Relaxed point defects in ZnP2 (P43212)

Each is one defect in a periodic cell, named by the atoms that it adds and removes. Nearby atoms may have rearranged, and its site needn't be the most stable one. Unless it was free, the lattice is the bulk crystal's, which may come from another functional.

One interstitial Li atom (LiP128Zn64, charge -1), relaxed in r2SCAN:
193
Lattice="10.1184 10.1184 0 -10.1184 10.1184 0 0 0 18.4323" pbc="T T T"
Zn -1.857 5.869 0.93
Zn 3.24 5.868 0.89
Zn -6.896 10.889 0.919
Zn -1.847 10.913 0.92
Zn 3.215 10.901 0.933
Zn 8.282 10.905 0.934
Zn -1.832 15.969 0.933
Zn 3.224 15.963 0.932
P 1.531 4.147 1.081
P -3.523 4.152 1.095
P -8.587 9.206 1.096
P -3.539 9.221 1.083
P 1.52 9.204 1.098
P 6.595 9.207 1.097
P -3.516 14.263 1.089
P 1.538 14.264 1.096
P 2.445 2.558 2.299
P -0.094 5.041 2.324
P 4.985 5.037 2.311
P 2.437 7.627 2.324
P 7.502 7.633 2.297
P -2.637 7.651 2.288
P -5.158 10.086 2.314
P -0.091 10.111 2.296
P 4.973 10.091 2.308
P 10.029 10.084 2.317
P -2.61 12.695 2.292
P 2.443 12.691 2.294
P 7.504 12.697 2.291
P -0.086 15.145 2.314
P 4.972 15.142 2.318
P 2.443 17.753 2.291
Li 2.335 5.214 3.337
P -0.997 3.452 3.517
P -6.057 8.51 3.515
P 4.07 8.514 3.516
P -1.055 8.577 3.511
P -6.029 13.553 3.515
P -0.991 13.573 3.513
P 4.066 13.569 3.513
P -0.991 18.628 3.515
Zn 0.682 1.746 3.683
Zn -4.373 6.813 3.677
Zn 5.753 6.82 3.683
Zn 0.571 6.931 3.728
Zn -4.331 11.836 3.675
Zn 0.695 11.877 3.677
Zn 5.752 11.873 3.674
Zn 0.696 16.929 3.677
Zn -1.761 4.37 5.543
Zn -6.809 9.424 5.545
Zn 3.314 9.437 5.54
Zn 8.368 9.428 5.541
Zn -1.745 14.486 5.542
Zn 3.31 14.484 5.542
Zn 3.36 4.325 5.623
Zn -1.764 9.444 5.573
P -3.446 6.057 5.7
P 1.606 6.054 5.702
P -8.507 11.104 5.702
P -3.452 11.119 5.719
P 1.616 11.116 5.699
P 6.673 11.115 5.699
P -3.44 16.172 5.702
P 1.615 16.171 5.702
P 0.033 0.085 6.904
P -2.57 2.617 6.922
P 2.483 2.591 6.942
P -5.022 5.147 6.898
P 0.029 5.136 6.903
P 5.118 5.156 6.927
P -7.63 7.673 6.925
P -2.57 7.673 6.927
P 2.501 7.674 6.911
P 7.549 7.677 6.923
P -5.026 10.202 6.909
P 0.045 10.208 6.902
P 5.098 10.211 6.899
P -2.566 12.738 6.929
P 2.489 12.736 6.923
P 0.041 15.265 6.9
P 0.91 3.524 8.125
P -4.145 8.58 8.126
P 0.921 8.579 8.112
P 5.975 8.59 8.118
P -4.136 13.638 8.134
P 0.918 13.644 8.121
P 5.972 13.645 8.118
P 0.914 18.701 8.121
Zn -0.787 1.835 8.282
Zn -5.842 6.894 8.281
Zn -0.779 6.896 8.281
Zn 4.281 6.907 8.29
Zn -5.834 11.95 8.292
Zn -0.776 11.957 8.285
Zn 4.277 11.958 8.282
Zn -0.781 17.013 8.281
Zn -3.228 4.279 10.146
Zn -8.287 9.337 10.15
Zn 1.832 9.338 10.146
Zn 6.891 9.341 10.149
Zn 1.832 4.28 10.152
Zn -3.228 9.339 10.151
Zn -3.222 14.398 10.158
Zn 1.832 14.398 10.151
P -1.539 5.98 10.31
P 3.521 5.982 10.313
P -6.598 11.036 10.316
P -1.537 11.037 10.31
P 3.521 11.039 10.31
P 8.58 11.039 10.314
P -1.536 16.098 10.311
P 3.521 16.097 10.311
P -2.446 2.491 11.507
P -4.972 5.105 11.531
P 0.085 5.106 11.532
P -7.505 7.547 11.508
P -2.446 7.549 11.508
P 2.612 7.55 11.508
P -10.032 10.164 11.535
P -4.973 10.163 11.536
P 0.087 10.163 11.532
P 5.146 10.167 11.533
P -7.505 12.608 11.509
P -2.443 12.604 11.511
P 2.613 12.606 11.508
P -4.972 15.225 11.535
P 0.088 15.225 11.535
P -2.445 17.668 11.505
P 0.987 1.619 12.73
P -4.07 6.676 12.729
P 0.987 6.678 12.728
P 6.049 6.68 12.729
P -4.071 11.737 12.731
P 0.989 11.735 12.73
P 6.049 11.737 12.731
P 0.99 16.795 12.733
Zn -0.7 3.317 12.891
Zn -5.758 8.373 12.891
Zn -0.701 8.377 12.891
Zn 4.359 8.377 12.889
Zn -5.758 13.435 12.891
Zn -0.697 13.435 12.892
Zn 4.36 13.435 12.889
Zn -0.698 18.492 12.891
Zn -3.316 5.762 14.759
Zn 1.745 5.763 14.755
Zn -8.374 10.817 14.756
Zn -3.313 10.82 14.757
Zn 1.745 10.824 14.76
Zn 6.806 10.821 14.759
Zn -3.311 15.882 14.756
Zn 1.747 15.879 14.761
P -1.619 4.076 14.918
P 3.441 4.077 14.918
P -6.678 9.133 14.917
P -1.618 9.134 14.919
P 3.442 9.138 14.916
P 8.502 9.133 14.917
P -1.617 14.195 14.917
P 3.443 14.191 14.917
P -0.045 4.984 16.114
P -2.493 7.514 16.138
P 2.564 7.518 16.132
P -5.102 10.037 16.111
P -0.042 10.04 16.119
P 5.015 10.043 16.115
P -7.545 12.569 16.134
P -2.491 12.572 16.133
P 2.57 12.571 16.14
P 7.629 12.571 16.141
P -5.098 15.094 16.113
P -0.042 15.095 16.116
P 5.015 15.095 16.115
P -2.488 17.63 16.139
P 2.572 17.629 16.141
P -0.043 20.154 16.115
P -0.918 1.54 17.337
P -5.975 6.599 17.337
P -0.918 6.604 17.338
P 4.15 6.613 17.318
P -5.973 11.661 17.334
P -0.918 11.666 17.333
P 4.14 11.661 17.34
P -0.915 16.72 17.334
Zn 0.776 3.225 17.463
Zn -4.285 8.289 17.491
Zn 0.776 8.29 17.496
Zn 5.848 8.299 17.496
Zn -4.275 13.346 17.494
Zn 0.783 13.347 17.5
Zn 5.838 13.349 17.498
Zn 0.781 18.406 17.497

One interstitial Li atom (LiP128Zn64, atomic moments summing to 0.3 μB), relaxed in r2SCAN:
193
Lattice="10.1184 10.1184 0 -10.1184 10.1184 0 0 0 18.4323" pbc="T T T"
Zn -1.854 5.867 0.931
Zn 3.243 5.867 0.894
Zn -6.894 10.883 0.925
Zn -1.844 10.911 0.925
Zn 3.218 10.898 0.939
Zn 8.285 10.901 0.937
Zn -1.831 15.964 0.939
Zn 3.225 15.96 0.937
P 1.526 4.147 1.083
P -3.524 4.152 1.097
P -8.589 9.202 1.096
P -3.539 9.217 1.086
P 1.515 9.2 1.101
P 6.596 9.205 1.099
P -3.522 14.261 1.088
P 1.534 14.262 1.093
P 2.446 2.565 2.294
P -0.105 5.031 2.336
P 4.979 5.026 2.321
P 2.436 7.634 2.322
P 7.502 7.633 2.296
P -2.639 7.65 2.288
P -5.157 10.081 2.323
P -0.094 10.106 2.309
P 4.973 10.083 2.317
P 10.029 10.079 2.322
P -2.611 12.7 2.292
P 2.443 12.695 2.291
P 7.504 12.698 2.288
P -0.087 15.136 2.321
P 4.971 15.14 2.325
P 2.443 17.755 2.291
Li 2.312 5.195 3.337
P -1 3.444 3.526
P -6.059 8.51 3.522
P 4.07 8.513 3.525
P -1.051 8.566 3.512
P -6.028 13.55 3.526
P -0.994 13.572 3.523
P 4.065 13.567 3.517
P -0.993 18.626 3.518
Zn 0.686 1.743 3.682
Zn -4.373 6.813 3.68
Zn 5.757 6.818 3.682
Zn 0.576 6.931 3.733
Zn -4.327 11.835 3.678
Zn 0.698 11.881 3.677
Zn 5.755 11.873 3.676
Zn 0.696 16.928 3.675
Zn -1.761 4.37 5.547
Zn -6.809 9.423 5.55
Zn 3.315 9.44 5.545
Zn 8.368 9.427 5.543
Zn 3.309 14.484 5.544
Zn 3.361 4.327 5.629
Zn -1.761 9.442 5.573
Zn -1.748 14.484 5.551
P -3.447 6.059 5.701
P 1.607 6.06 5.707
P -8.505 11.109 5.702
P -3.448 11.119 5.721
P 1.615 11.118 5.699
P 6.674 11.116 5.701
P -3.441 16.176 5.704
P 1.615 16.174 5.7
P 0.04 0.086 6.898
P -2.574 2.621 6.927
P 2.484 2.597 6.946
P -5.018 5.148 6.896
P 0.036 5.137 6.898
P 5.121 5.156 6.922
P -7.633 7.675 6.93
P -2.573 7.679 6.929
P 2.5 7.682 6.921
P 7.548 7.679 6.929
P -5.02 10.204 6.906
P 0.049 10.207 6.899
P 5.104 10.21 6.898
P -2.57 12.738 6.938
P 2.488 12.737 6.927
P 0.045 15.268 6.896
P 0.913 3.524 8.127
P -4.144 8.582 8.129
P 0.923 8.581 8.119
P 5.978 8.59 8.123
P -4.136 13.641 8.137
P 0.918 13.646 8.122
P 5.975 13.648 8.123
P 0.917 18.704 8.125
Zn -0.785 1.833 8.28
Zn -5.841 6.892 8.282
Zn -0.78 6.895 8.28
Zn 4.284 6.904 8.291
Zn -5.832 11.948 8.294
Zn -0.774 11.954 8.287
Zn 4.28 11.956 8.281
Zn -0.778 17.012 8.283
Zn -3.228 4.282 10.154
Zn 1.832 4.282 10.156
Zn -8.287 9.34 10.156
Zn -3.227 9.339 10.156
Zn 1.835 9.34 10.155
Zn 6.893 9.341 10.155
Zn -3.223 14.402 10.163
Zn 1.832 14.399 10.153
P -1.533 5.978 10.308
P 3.523 5.98 10.311
P -6.595 11.036 10.317
P -1.536 11.036 10.311
P 3.526 11.039 10.309
P 8.583 11.038 10.31
P -1.533 16.097 10.312
P 3.524 16.095 10.31
P -2.444 2.487 11.505
P -4.973 5.106 11.538
P 0.087 5.108 11.539
P -7.501 7.545 11.505
P -2.443 7.544 11.505
P 2.615 7.546 11.507
P -10.032 10.169 11.539
P -4.971 10.166 11.541
P 0.087 10.165 11.538
P 5.147 10.167 11.538
P -7.504 12.606 11.507
P -2.442 12.604 11.506
P 2.616 12.604 11.504
P -4.973 15.228 11.541
P 0.089 15.225 11.54
P -2.443 17.664 11.506
P 0.992 1.618 12.736
P -4.066 6.674 12.732
P 0.994 6.675 12.735
P 6.052 6.678 12.735
P -4.064 11.735 12.734
P 0.995 11.733 12.732
P 6.052 11.736 12.733
P 0.995 16.795 12.733
Zn -0.699 3.313 12.889
Zn -5.757 8.371 12.89
Zn -0.698 8.371 12.889
Zn 4.361 8.374 12.89
Zn -5.756 13.431 12.888
Zn -0.697 13.43 12.89
Zn 4.36 13.431 12.891
Zn -0.697 18.492 12.89
Zn -3.312 5.761 14.761
Zn 1.748 5.76 14.761
Zn -8.369 10.817 14.761
Zn -3.31 10.819 14.762
Zn 1.747 10.82 14.763
Zn 6.807 10.821 14.761
Zn -3.307 15.88 14.761
Zn 1.749 15.878 14.762
P -1.617 4.069 14.917
P 3.445 4.071 14.917
P -6.673 9.126 14.919
P -1.615 9.129 14.918
P 3.445 9.132 14.918
P 8.505 9.131 14.918
P -1.614 14.188 14.917
P 3.445 14.187 14.921
P -0.05 4.983 16.11
P -2.485 7.508 16.145
P 2.569 7.513 16.142
P -5.104 10.034 16.113
P -0.045 10.034 16.117
P 5.014 10.038 16.115
P -7.54 12.566 16.143
P -2.487 12.568 16.143
P 2.573 12.565 16.147
P 7.634 12.567 16.148
P -5.103 15.094 16.111
P -0.045 15.096 16.113
P 5.014 15.094 16.115
P -2.482 17.626 16.147
P 2.575 17.623 16.148
P -0.044 20.154 16.114
P -0.917 1.538 17.343
P -5.975 6.597 17.343
P -0.915 6.602 17.343
P 4.152 6.611 17.325
P -5.974 11.657 17.341
P -0.917 11.66 17.338
P 4.141 11.657 17.345
P -0.915 16.716 17.343
Zn 0.774 3.227 17.463
Zn -4.282 8.286 17.492
Zn 0.777 8.288 17.496
Zn 5.85 8.298 17.496
Zn -4.279 13.346 17.491
Zn 0.78 13.349 17.496
Zn 5.839 13.349 17.498
Zn 0.78 18.406 17.495

One interstitial Al atom (AlP64Zn32, charge +3), loosely relaxed in r2SCAN:
97
Lattice="10.1184 0 0 0 10.1184 0 0 0 18.4323" pbc="T T T"
Zn 3.041 0.491 0.746
Zn 8.302 0.761 0.904
Zn 3.214 5.875 0.934
Zn 8.351 5.908 0.935
P 6.628 9.179 1.04
P 1.519 4.18 1.053
P 1.405 9.062 1.098
P 6.543 4.079 1.157
Al 4.748 2.333 1.334
P 2.466 2.605 2.22
P 4.998 10.069 2.236
P 7.542 2.529 2.323
P 10.023 4.983 2.336
P 2.43 7.615 2.334
P 7.474 7.633 2.301
P 9.988 10.04 2.334
P 4.939 5.061 2.379
P 4.012 8.584 3.528
P 9.157 3.426 3.561
P 4.071 3.459 3.584
P 9.093 8.488 3.552
Zn 0.683 1.668 3.707
Zn 0.671 6.793 3.719
Zn 5.739 6.905 3.744
Zn 5.814 1.704 3.767
Zn 8.372 4.365 5.592
Zn 3.307 9.44 5.604
Zn 8.378 9.4 5.598
P 1.628 0.998 5.723
Zn 3.289 4.378 5.673
P 1.599 6.044 5.719
P 6.676 6.062 5.714
P 6.685 0.963 5.758
P 0.048 0.096 6.906
P 5.093 0.091 6.939
P 7.536 2.618 6.948
P 0.036 5.151 6.925
P 5.114 5.16 6.918
P 2.477 7.672 6.935
P 2.472 2.607 6.975
P 7.539 7.671 6.962
P 5.973 3.531 8.137
P 0.918 8.592 8.132
P 5.971 8.582 8.148
P 0.902 3.528 8.15
Zn 4.278 1.841 8.328
Zn 9.337 1.833 8.308
Zn 4.271 6.902 8.306
Zn 9.341 6.899 8.318
Zn 1.83 4.283 10.17
Zn 6.893 4.284 10.166
Zn 1.836 9.342 10.165
Zn 6.891 9.34 10.17
P 3.523 0.916 10.331
P 8.582 0.91 10.317
P 3.517 5.977 10.318
P 8.581 5.976 10.326
P 0.092 0.05 11.541
P 5.147 0.047 11.549
P 2.614 2.49 11.514
P 7.672 2.483 11.498
P 0.089 5.112 11.547
P 5.143 5.11 11.537
P 2.612 7.547 11.511
P 7.668 7.545 11.511
P 0.991 1.621 12.735
P 6.05 1.623 12.729
P 0.99 6.682 12.737
P 6.042 6.677 12.73
Zn 4.367 3.313 12.874
Zn 9.421 3.306 12.861
Zn 4.361 8.373 12.884
Zn 9.425 8.37 12.87
Zn 1.75 0.707 14.748
Zn 6.83 0.69 14.718
Zn 1.746 5.765 14.746
Zn 6.812 5.757 14.726
P 3.45 4.072 14.912
P 8.5 4.06 14.891
P 3.456 9.138 14.936
P 8.513 9.126 14.902
P 7.667 2.42 16.118
P 4.999 5.005 16.099
P 10.059 4.961 16.091
P 7.629 7.502 16.112
P 5.052 10.009 16.108
P 10.075 10.026 16.108
P 2.559 2.48 16.151
P 2.581 7.507 16.151
P 4.109 1.511 17.326
P 9.216 1.53 17.345
P 9.176 6.571 17.308
Zn 5.903 3.272 17.357
P 4.141 6.605 17.357
Zn 0.743 8.242 17.431
Zn 0.753 3.237 17.475
Zn 5.854 8.251 17.469

One interstitial Al atom (AlP64Zn32, charge +1), relaxed in r2SCAN:
97
Lattice="10.1184 0 0 0 10.1184 0 0 0 18.4323" pbc="T T T"
Zn 3.217 0.779 0.926
Zn 8.272 0.813 0.937
Zn 8.295 5.896 0.954
Zn 3.195 6.011 0.998
P 1.45 4.233 1.146
P 6.623 4.178 1.092
P 1.516 9.23 1.092
P 6.574 9.246 1.077
P 2.42 2.627 2.279
P 7.487 2.6 2.294
P 4.971 5.041 2.318
P 2.413 7.709 2.346
P 7.49 7.69 2.276
P 4.956 10.11 2.326
P 10.016 10.117 2.314
P 9.954 5.061 2.413
P 4.052 3.488 3.525
P 4.069 8.553 3.543
P 9.106 8.558 3.513
P 9.084 3.456 3.56
Zn 0.667 1.772 3.698
Zn 5.74 1.782 3.685
Zn 0.666 6.864 3.73
Zn 5.768 6.857 3.684
Zn 3.3 4.392 5.566
Zn 8.353 4.376 5.588
Zn 3.318 9.444 5.581
Zn 8.359 9.455 5.55
P 1.621 1.01 5.698
P 6.664 1.021 5.706
P 1.609 6.076 5.717
P 6.676 6.071 5.699
P 0.047 0.109 6.887
P 5.112 0.11 6.913
P 2.481 2.634 6.928
P 0.046 5.163 6.907
P 5.108 5.17 6.894
P 2.482 7.694 6.946
P 7.543 7.697 6.925
P 7.533 2.629 6.952
P 0.919 3.538 8.129
P 5.969 3.55 8.134
P 0.914 8.612 8.127
P 5.986 8.602 8.131
Zn 9.344 1.844 8.278
Zn 4.277 1.858 8.278
Zn 4.289 6.912 8.278
Zn 9.341 6.918 8.272
Zn 1.857 4.276 10.149
Zn 6.912 4.29 10.152
Zn 1.845 9.346 10.153
Zn 6.918 9.339 10.156
P 3.539 0.919 10.298
P 8.611 0.913 10.303
P 3.55 5.968 10.296
P 8.603 5.986 10.296
P 0.108 0.045 11.543
P 5.163 0.045 11.52
P 2.633 2.48 11.5
P 7.694 2.482 11.483
P 0.111 5.111 11.515
P 5.169 5.109 11.537
P 2.629 7.533 11.478
P 7.695 7.541 11.503
P 1.01 1.62 12.731
P 6.077 1.608 12.71
P 1.021 6.664 12.723
P 6.071 6.675 12.733
Zn 9.445 3.317 12.847
Zn 4.376 8.353 12.842
Zn 4.392 3.298 12.86
Zn 9.453 8.356 12.877
Zn 1.77 0.665 14.732
Zn 6.863 0.665 14.699
Zn 1.781 5.74 14.744
Zn 6.86 5.766 14.747
P 3.489 4.051 14.903
P 8.553 4.067 14.887
P 3.455 9.083 14.87
P 8.558 9.107 14.915
P 5.061 9.953 16.017
P 2.628 2.419 16.15
P 7.709 2.412 16.084
P 5.04 4.972 16.111
P 10.109 4.956 16.104
P 2.596 7.487 16.137
P 10.116 10.016 16.116
P 7.691 7.49 16.153
P 4.233 1.45 17.284
P 9.228 1.515 17.34
P 4.175 6.624 17.336
Zn 6.008 3.194 17.434
P 9.246 6.574 17.354
Zn 0.778 3.216 17.502
Zn 0.811 8.274 17.496
Zn 5.896 8.295 17.477
Al 3.688 3.701 18.423

One interstitial Al atom (AlP64Zn32, charge +2, atomic moments summing to 0.5 μB), relaxed in r2SCAN:
97
Lattice="10.1184 0 0 0 10.1184 0 0 0 18.4323" pbc="T T T"
Zn 3.227 0.723 0.925
Zn 8.272 0.801 0.94
Zn 8.291 5.899 0.944
Zn 3.191 6.02 0.988
P 1.444 4.211 1.125
P 6.636 4.155 1.089
P 1.512 9.209 1.09
P 6.578 9.236 1.082
P 2.466 2.633 2.239
P 7.51 2.591 2.303
P 4.968 5.028 2.292
P 7.491 7.679 2.281
P 4.965 10.1 2.334
P 10.017 10.1 2.309
P 9.968 5.08 2.397
P 2.41 7.695 2.356
P 4.067 3.485 3.522
P 9.127 3.459 3.543
P 4.07 8.54 3.545
P 9.104 8.552 3.519
Zn 0.696 1.743 3.684
Zn 5.758 1.772 3.695
Zn 0.663 6.87 3.749
Zn 5.766 6.856 3.688
Zn 3.3 4.39 5.572
Zn 8.374 4.367 5.593
Zn 3.324 9.434 5.591
Zn 8.361 9.453 5.559
P 1.637 1.006 5.696
P 6.67 1.016 5.713
P 1.613 6.074 5.721
P 6.679 6.054 5.691
P 0.055 0.11 6.881
P 5.115 0.105 6.915
P 2.488 2.631 6.928
P 0.052 5.162 6.914
P 5.11 5.164 6.89
P 7.544 7.689 6.913
P 7.54 2.626 6.951
P 2.483 7.69 6.951
P 0.927 3.537 8.13
P 5.975 3.55 8.131
P 0.914 8.612 8.127
P 5.992 8.595 8.127
Zn 9.353 1.843 8.278
Zn 4.285 1.857 8.279
Zn 4.294 6.909 8.279
Zn 9.336 6.919 8.275
Zn 1.856 4.285 10.149
Zn 6.909 4.294 10.15
Zn 6.918 9.337 10.154
Zn 1.843 9.354 10.151
P 3.538 0.927 10.298
P 8.612 0.914 10.303
P 3.55 5.975 10.299
P 8.595 5.992 10.303
P 0.109 0.055 11.548
P 5.162 0.052 11.516
P 2.63 2.487 11.499
P 7.689 2.483 11.479
P 0.105 5.114 11.514
P 5.164 5.109 11.539
P 2.626 7.54 11.479
P 7.688 7.543 11.516
P 1.006 1.636 12.733
P 6.075 1.612 12.709
P 1.016 6.669 12.716
P 6.054 6.679 12.739
Zn 9.434 3.324 12.84
Zn 4.367 8.374 12.837
Zn 4.39 3.298 12.854
Zn 9.453 8.36 12.869
Zn 1.741 0.693 14.745
Zn 6.87 0.663 14.682
Zn 1.772 5.757 14.735
Zn 6.855 5.765 14.742
P 3.485 4.066 14.905
P 8.54 4.069 14.885
P 3.458 9.126 14.887
P 8.553 9.103 14.909
P 5.08 9.967 16.032
P 7.694 2.41 16.074
P 5.026 4.966 16.138
P 10.099 4.965 16.095
P 2.589 7.509 16.127
P 7.679 7.491 16.148
P 10.099 10.016 16.122
P 2.633 2.466 16.19
P 4.211 1.443 17.305
P 9.209 1.512 17.34
P 4.155 6.637 17.34
P 9.236 6.578 17.347
Zn 6.018 3.188 17.444
Zn 0.721 3.227 17.504
Zn 0.8 8.272 17.491
Zn 5.9 8.292 17.486
Al 3.688 3.697 18.422

One interstitial N atom (NP64Zn32, charge -3), loosely relaxed in r2SCAN:
97
Lattice="10.1184 0 0 0 10.1184 0 0 0 18.4323" pbc="T T T"
N 5.834 6.103 0.493
Zn 7.936 5.828 0.713
Zn 3.211 0.78 0.948
Zn 3.038 5.786 0.916
Zn 8.33 0.774 0.966
P 6.702 3.809 1.124
P 1.441 4.112 1.113
P 1.545 9.154 1.086
P 6.627 9.258 1.088
P 5.147 5.188 1.85
P 7.544 7.669 2.248
P 2.465 2.577 2.337
P 9.928 4.994 2.288
P 2.423 7.594 2.306
P 4.964 10.057 2.315
P 10.085 10.069 2.319
P 7.526 2.379 2.465
P 4.076 3.436 3.52
Zn 5.78 6.702 3.535
P 4.092 8.451 3.492
P 9.129 8.525 3.505
P 9.15 3.418 3.563
Zn 0.643 6.758 3.638
Zn 5.614 1.717 3.744
Zn 0.722 1.752 3.666
Zn 3.278 4.29 5.493
Zn 8.346 4.334 5.542
Zn 3.311 9.376 5.516
Zn 8.355 9.408 5.525
P 1.612 0.966 5.703
P 6.631 0.951 5.726
P 1.572 6.01 5.692
P 6.636 6.022 5.655
P 5.077 0.048 6.929
P 0.037 0.07 6.891
P 2.451 2.597 6.947
P 7.508 2.588 6.934
P 0.019 5.123 6.916
P 5.076 5.122 6.867
P 2.453 7.636 6.918
P 7.515 7.644 6.903
P 0.887 3.493 8.147
P 5.947 3.515 8.122
P 5.965 8.54 8.135
P 0.902 8.566 8.123
Zn 4.25 1.822 8.273
Zn 9.309 1.809 8.267
Zn 4.259 6.859 8.258
Zn 9.307 6.884 8.266
Zn 6.861 4.278 10.144
Zn 1.823 9.33 10.145
Zn 1.815 4.261 10.158
Zn 6.87 9.312 10.161
P 3.506 0.919 10.307
P 8.561 0.899 10.29
P 3.509 5.959 10.295
P 8.548 5.978 10.297
P 0.075 0.045 11.521
P 5.129 0.043 11.53
P 2.602 2.48 11.515
P 7.654 2.475 11.474
P 0.062 5.106 11.513
P 5.127 5.1 11.543
P 2.595 7.525 11.484
P 7.652 7.531 11.524
P 0.956 1.62 12.721
P 6.039 1.613 12.715
P 0.979 6.652 12.724
P 6.018 6.664 12.753
Zn 4.338 3.313 12.934
Zn 9.387 3.322 12.876
Zn 4.313 8.377 12.901
Zn 9.427 8.363 12.888
Zn 6.814 0.702 14.74
Zn 1.739 0.741 14.754
Zn 1.756 5.829 14.793
Zn 6.753 5.76 14.821
P 8.488 4.078 14.898
P 3.343 9.127 14.881
P 8.536 9.155 14.891
P 3.46 4.114 14.951
P 4.969 10.071 16.016
P 7.645 2.429 16.108
P 2.564 2.48 16.13
P 10.059 4.986 16.083
P 2.639 7.499 16.117
P 7.651 7.55 16.111
P 10.092 10.045 16.115
P 5.036 4.963 16.218
P 4.113 1.507 17.31
P 9.194 1.535 17.329
P 9.194 6.607 17.312
Zn 0.853 8.245 17.415
Zn 5.876 8.45 17.433
Zn 5.855 3.149 17.485
Zn 0.762 3.243 17.486
P 4.624 6.531 17.802

One interstitial N atom (NP64Zn32, charge -1), loosely relaxed in r2SCAN:
97
Lattice="10.1184 0 0 0 10.1184 0 0 0 18.4323" pbc="T T T"
Zn 3.205 0.796 0.949
Zn 3.207 5.915 0.934
Zn 8.241 5.881 0.933
Zn 8.257 0.802 0.967
P 1.515 4.239 1.029
P 6.544 4.182 1.068
P 1.499 9.236 1.124
P 6.545 9.231 1.117
P 2.418 2.662 2.181
P 7.448 2.616 2.265
P 4.935 5.06 2.304
P 10.001 5.079 2.287
P 2.415 7.666 2.313
P 7.486 7.674 2.294
P 10.013 0.014 2.373
P 4.915 10.082 2.369
P 4.027 3.485 3.493
P 9.064 3.514 3.454
P 9.107 8.538 3.532
Zn 0.662 1.94 3.612
P 4.032 8.497 3.567
Zn 5.706 1.776 3.698
Zn 0.668 6.841 3.7
Zn 5.749 6.816 3.683
P 2.089 1.522 5.343
Zn 8.345 4.313 5.531
Zn 3.337 4.469 5.533
Zn 8.406 9.386 5.603
P 6.656 0.926 5.69
P 1.556 6.023 5.73
P 6.691 6.044 5.699
Zn 3.252 9.139 5.715
N 1.602 0.066 6.002
P 5.076 0.039 6.903
P 7.587 2.526 6.914
P 5.159 5.111 6.895
P 10.104 5.089 6.896
P 7.545 7.647 6.949
P 0.2 9.983 6.869
P 2.562 2.81 6.968
P 2.453 7.438 7.116
P 6.037 3.47 8.113
P 5.973 8.554 8.141
Zn 9.479 1.693 8.183
P 0.885 3.531 8.154
P 0.873 8.407 8.245
Zn 4.275 1.826 8.257
Zn 4.348 6.795 8.341
Zn 9.285 6.793 8.305
Zn 6.91 9.312 10.15
Zn 6.89 4.231 10.164
Zn 1.813 4.273 10.163
Zn 1.844 9.293 10.171
P 3.52 0.9 10.297
P 8.62 0.884 10.27
P 8.567 5.929 10.346
P 3.542 5.929 10.358
P 0.098 0.023 11.539
P 5.148 0.021 11.523
P 7.695 2.436 11.485
P 2.612 2.462 11.504
P 2.628 7.508 11.533
P 7.673 7.516 11.517
P 0.089 5.089 11.57
P 5.163 5.069 11.58
P 0.986 1.596 12.734
P 6.06 1.583 12.715
P 0.983 6.667 12.753
P 6.047 6.665 12.751
Zn 4.36 3.274 12.901
Zn 9.41 3.287 12.894
Zn 4.359 8.363 12.897
Zn 9.414 8.367 12.895
Zn 1.739 0.703 14.764
Zn 6.804 0.703 14.754
Zn 1.737 5.762 14.774
Zn 6.799 5.764 14.772
P 3.432 4.067 14.915
P 8.483 4.065 14.912
P 3.435 9.133 14.916
P 8.501 9.136 14.92
P 4.995 4.979 16.11
P 10.048 4.975 16.103
P 7.625 7.519 16.149
P 5.004 10.041 16.104
P 10.063 10.037 16.124
P 2.563 2.448 16.15
P 7.618 2.447 16.153
P 2.564 7.517 16.156
P 4.126 1.531 17.344
P 4.139 6.614 17.337
P 9.184 6.6 17.339
P 9.182 1.539 17.354
Zn 0.76 3.24 17.486
Zn 5.813 3.234 17.492
Zn 0.768 8.297 17.525
Zn 5.832 8.31 17.504
